Relaxed structures: Pmn21 Cu2HgSiS4(110) on P63mc ZnO(10-10)

1 cell of Cu2HgSiS4(110) on 4 of ZnO(10-10), with [001] along [1-210]; the film is strained by +4.7% and +3.4% in the plane and −3.6% along its normal. The learned potential PET-MAD placed the film on the substrate, for up to three pairs of terminations. DFT then relaxed up to 6 Å on each side of the interface, with the rest of the substrate held and the rest of the film rigid, and the same atoms of each slab alone.

The interface (20 Cu, 10 Hg, 64 O, 40 S, 10 Si and 64 Zn atoms), relaxed in r2SCAN+rVV10:
208
Lattice="6.4641 0 0 0 10.4037 0 0 0 60.48" pbc="T T F"
O 1.613 3.217 7.916
O 4.845 3.217 7.916
O 1.613 8.418 7.916
O 4.845 8.418 7.916
Zn 1.609 5.027 8.24
Zn 4.841 5.027 8.24
Zn 1.609 10.229 8.24
Zn 4.841 10.229 8.24
Zn 3.229 2.608 8.718
Zn 6.461 2.608 8.718
Zn 3.229 7.809 8.718
Zn 6.461 7.809 8.718
O 3.225 0.644 8.844
O 6.457 0.644 8.844
O 3.225 5.846 8.844
O 6.457 5.846 8.844
O 3.231 3.235 10.674
O 6.463 3.235 10.674
Zn 3.231 5.194 10.747
Zn 6.463 5.194 10.747
O 3.231 8.436 10.674
O 6.463 8.436 10.674
Zn 3.231 10.396 10.747
Zn 6.463 10.396 10.747
O 1.615 0.644 11.623
O 4.847 0.644 11.623
Zn 1.615 2.624 11.591
Zn 4.847 2.624 11.591
O 1.615 5.846 11.623
O 4.847 5.846 11.623
Zn 1.615 7.826 11.591
Zn 4.847 7.826 11.591
Zn 1.616 0.002 13.477
Zn 4.848 0.002 13.477
O 1.616 3.228 13.477
O 4.848 3.228 13.477
Zn 1.616 5.204 13.477
Zn 4.848 5.204 13.477
O 1.616 8.43 13.477
O 4.848 8.43 13.477
O 0 0.627 14.41
O 3.232 0.627 14.41
Zn 0 2.603 14.41
Zn 3.232 2.603 14.41
O 0 5.829 14.41
O 3.232 5.829 14.41
Zn 0 7.805 14.41
Zn 3.232 7.805 14.41
Zn 0 0.002 16.276
Zn 3.232 0.002 16.276
O 0 3.228 16.276
O 3.232 3.228 16.276
Zn 0 5.204 16.276
Zn 3.232 5.204 16.276
O 0 8.43 16.276
O 3.232 8.43 16.276
O 1.616 0.627 17.209
O 4.848 0.627 17.209
Zn 1.616 2.603 17.209
Zn 4.848 2.603 17.209
O 1.616 5.829 17.209
O 4.848 5.829 17.209
Zn 1.616 7.805 17.209
Zn 4.848 7.805 17.209
Zn 1.616 0.002 19.075
Zn 4.848 0.002 19.075
O 1.616 3.228 19.075
O 4.848 3.228 19.075
Zn 1.616 5.204 19.075
Zn 4.848 5.204 19.075
O 1.616 8.43 19.075
O 4.848 8.43 19.075
O 0 0.627 20.008
O 3.232 0.627 20.008
Zn 0 2.603 20.008
Zn 3.232 2.603 20.008
O 0 5.829 20.008
O 3.232 5.829 20.008
Zn 0 7.805 20.008
Zn 3.232 7.805 20.008
Zn 0 0.002 21.874
Zn 3.232 0.002 21.874
O 0 3.228 21.874
O 3.232 3.228 21.874
Zn 0 5.204 21.874
Zn 3.232 5.204 21.874
O 0 8.43 21.874
O 3.232 8.43 21.874
O 1.616 0.627 22.807
O 4.848 0.627 22.807
Zn 1.616 2.603 22.807
Zn 4.848 2.603 22.807
O 1.616 5.829 22.807
O 4.848 5.829 22.807
Zn 1.616 7.805 22.807
Zn 4.848 7.805 22.807
Zn 4.854 0.002 24.654
O 1.616 3.234 24.655
O 4.838 3.236 24.691
Zn 1.611 5.206 24.675
Zn 4.858 5.221 24.72
O 1.596 8.422 24.669
O 4.848 8.43 24.664
Zn 1.626 10.394 24.666
O 0.005 0.645 25.547
O 3.243 0.661 25.541
Zn 3.231 7.735 25.528
Zn 0.015 2.616 25.573
Zn 3.204 2.627 25.602
O 0.03 5.816 25.639
O 3.209 5.779 25.634
Zn 6.442 7.772 25.596
O 3.21 8.399 27.365
Zn 3.338 10.356 27.375
Zn 6.429 10.392 27.399
O 0.091 3.268 27.454
O 3.107 3.252 27.527
O 6.423 8.427 27.478
Zn 0.072 5.25 27.606
Zn 3.19 5.251 27.607
Zn 4.847 2.723 28.066
Zn 1.607 7.699 28.146
O 1.674 0.451 28.205
O 4.872 0.827 28.2
O 4.866 5.861 28.231
Zn 1.592 2.413 28.412
Zn 4.791 7.732 28.409
O 1.634 5.867 28.641
S 4.251 9.228 30.155
Hg 1.411 9.818 30.227
Cu 4.793 1.092 30.261
S 0.622 1.888 30.496
Cu 1.841 5.934 30.841
S 4.117 6.007 31.314
S 0.693 7.864 31.537
Si 4.893 7.9 31.659
S 3.912 2.442 31.856
Si 1.759 2.435 32.215
S 0.979 4.425 32.462
Cu 5.12 4.372 32.577
Cu 1.84 8.965 33.325
S 4.185 8.806 33.465
Hg 5.115 0.841 33.662
S 1.255 0.894 33.66
S 4.525 5.141 34.696
Hg 1.965 5.263 34.745
Cu 5.105 7.427 35.049
S 0.964 7.653 35.047
Cu 1.861 1.566 35.788
S 4.185 1.752 35.949
Si 5.051 3.723 36.233
S 0.742 3.546 36.34
S 3.972 8.517 36.784
Si 1.817 8.345 36.898
S 0.952 10.315 37.185
Cu 5.095 0.086 37.348
S 4.199 4.418 38.083
Cu 1.874 4.636 38.07
Hg 5.154 6.846 38.42
S 1.274 6.883 38.401
S 4.503 0.837 39.448
Hg 1.923 0.886 39.437
Cu 5.105 3.081 39.77
S 0.964 3.307 39.768
Cu 1.861 7.624 40.509
S 4.185 7.811 40.67
Si 5.051 9.781 40.954
S 0.742 9.605 41.061
S 3.972 4.171 41.505
Si 1.817 4 41.619
S 0.952 5.97 41.906
Cu 5.095 6.144 42.069
S 4.199 0.072 42.803
Cu 1.874 0.291 42.791
S 1.274 2.537 43.123
Hg 5.154 2.5 43.141
Hg 1.923 6.945 44.158
S 4.503 6.895 44.169
Cu 5.105 9.139 44.491
S 0.964 9.365 44.489
Cu 1.861 3.279 45.23
S 4.185 3.465 45.391
Si 5.051 5.436 45.675
S 0.742 5.259 45.782
S 3.972 10.23 46.226
Si 1.817 10.058 46.34
S 0.952 1.624 46.627
Cu 5.095 1.799 46.79
S 4.199 6.13 47.525
Cu 1.874 6.349 47.512
Hg 5.165 8.541 47.84
S 1.276 8.602 47.846
Hg 1.918 2.624 48.847
S 4.517 2.558 48.865
S 0.954 5.028 49.175
Cu 5.082 4.818 49.264
Cu 1.774 9.279 49.999
S 4.101 9.567 50.086
Si 5.012 1.095 50.416
S 0.696 0.877 50.583
Cu 5.255 7.789 50.83
Si 1.76 5.79 51.046
S 3.94 5.941 51.017
S 0.938 7.691 51.43
Cu 1.959 2.393 51.655
Hg 5.34 3.995 52.03
S 4.085 1.833 52.206
S 1.269 4.351 52.573

The strained slab of Pmn21 Cu2HgSiS4(110) alone (20 Cu, 10 Hg, 40 S and 10 Si atoms), relaxed in r2SCAN+rVV10:
80
Lattice="6.4641 0 0 0 10.4037 0 0 0 35.84" pbc="T T F"
S 4.507 9.415 6.622
S 0.857 1.533 7
Hg 2.134 9.794 7.194
Cu 5.19 0.974 7.551
S 4.184 6.082 7.794
S 0.719 7.845 8.186
Si 4.995 7.991 8.17
Cu 2.036 6.002 8.387
S 3.928 2.491 8.613
Si 1.77 2.275 8.792
S 0.879 4.217 9.11
Cu 5.034 4.47 9.208
Cu 1.852 8.946 9.94
S 4.2 8.755 10.033
S 1.287 0.821 10.343
Hg 5.145 0.775 10.356
Hg 1.941 5.231 11.354
S 4.513 5.162 11.351
Cu 5.113 7.423 11.683
S 0.971 7.649 11.681
Cu 1.868 1.562 12.422
S 4.192 1.748 12.583
Si 5.058 3.719 12.867
S 0.749 3.542 12.974
S 3.979 8.513 13.418
Si 1.825 8.341 13.532
S 0.96 10.311 13.819
Cu 5.103 0.082 13.982
S 4.207 4.414 14.717
Cu 1.881 4.632 14.704
S 1.281 6.879 15.036
Hg 5.162 6.842 15.054
S 4.511 0.833 16.082
Hg 1.93 0.882 16.072
Cu 5.113 3.077 16.404
S 0.971 3.303 16.402
Cu 1.868 7.62 17.143
S 4.192 7.806 17.304
Si 5.058 9.777 17.588
S 0.749 9.601 17.695
S 3.979 4.167 18.139
Si 1.825 3.996 18.253
S 0.96 5.966 18.54
Cu 5.103 6.14 18.703
S 4.207 0.068 19.438
Cu 1.881 0.287 19.425
S 1.281 2.533 19.756
Hg 5.162 2.496 19.775
Hg 1.93 6.941 20.793
S 4.511 6.891 20.803
Cu 5.113 9.135 21.125
S 0.971 9.361 21.123
Cu 1.868 3.275 21.864
S 4.192 3.461 22.025
Si 5.058 5.432 22.309
S 0.749 5.255 22.416
S 3.979 10.226 22.86
Si 1.825 10.054 22.974
S 0.96 1.62 23.261
Cu 5.103 1.795 23.424
Cu 1.881 6.345 24.146
S 4.207 6.127 24.159
Hg 5.172 8.537 24.474
S 1.284 8.598 24.48
Hg 1.925 2.62 25.481
S 4.524 2.554 25.499
S 0.962 5.024 25.809
Cu 5.09 4.814 25.899
Cu 1.782 9.275 26.633
S 4.108 9.563 26.72
Si 5.02 1.091 27.05
S 0.703 0.873 27.217
Cu 5.262 7.785 27.464
Si 1.767 5.786 27.68
S 3.947 5.937 27.651
S 0.945 7.688 28.064
Cu 1.966 2.389 28.289
Hg 5.347 3.991 28.664
S 4.092 1.829 28.84
S 1.276 4.347 29.207
